Relaxed surfaces of ZrP2Sc2S2Tl (P63/mmc)

Miller indices refer to the conventional cell with roughly a = 3.8 Å, c = 27.4 Å. A slab's termination, or an adsorbate's site, needn't be the most stable one. Unless it was free, the lattice is the bulk crystal's, which may come from another functional.

A (0001) slab (8 P, 8 S, 8 Sc, 4 Tl and 4 Zr atoms), relaxed in r2SCAN:
32
Lattice="3.7466 0 0 0 6.4893 0 0 0 42.3854" pbc="T T F"
Tl 1.873 1.136 7.889
S 0 0.007 9.815
S 1.873 3.234 9.84
Sc 0 2.177 11.24
Sc 1.873 5.383 11.254
P 1.873 1.069 12.793
P 0 4.33 12.794
Zr 1.873 3.239 14.339
Zr 0 6.488 14.345
P 0 2.161 15.889
P 1.873 5.404 15.889
Sc 1.873 1.079 17.432
Sc 0 4.321 17.435
S 1.873 3.243 18.853
S 0 6.485 18.854
Tl 0 2.16 21.208
Tl 1.873 5.404 21.177
S 1.873 3.24 23.531
S 0 6.488 23.532
Sc 1.873 1.076 24.951
Sc 0 4.323 24.953
P 0 2.159 26.496
P 1.873 5.405 26.496
Zr 1.873 3.244 28.04
Zr 0 6.484 28.047
P 1.873 1.085 29.591
P 0 4.314 29.593
Sc 0 2.138 31.131
Sc 1.873 5.422 31.146
S 0 6.479 32.545
S 1.873 3.251 32.571
Tl 0 4.381 34.496

A (0001) slab (4 P, 4 S, 4 Sc, 2 Tl and 2 Zr atoms), relaxed in r2SCAN with the first 10 atoms held:
16
Lattice="3.7466 0 0 -1.8733 3.2447 0 0 0 40.0493" pbc="T T F"
P 1.873 1.082 12.799
Zr 0 0 14.346
P 0 2.163 15.894
Sc 1.873 1.082 17.437
S 0 0 18.857
Tl 0 2.163 21.193
S 0 0 23.529
Sc 1.873 1.082 24.948
P 0 2.163 26.492
Zr 0 0 28.039
Tl 1.873 1.082 7.602
S 0 0 9.821
Sc 0 2.163 11.295
P 1.873 1.082 29.559
Sc 0 2.163 31.307
S 0 0 32.518
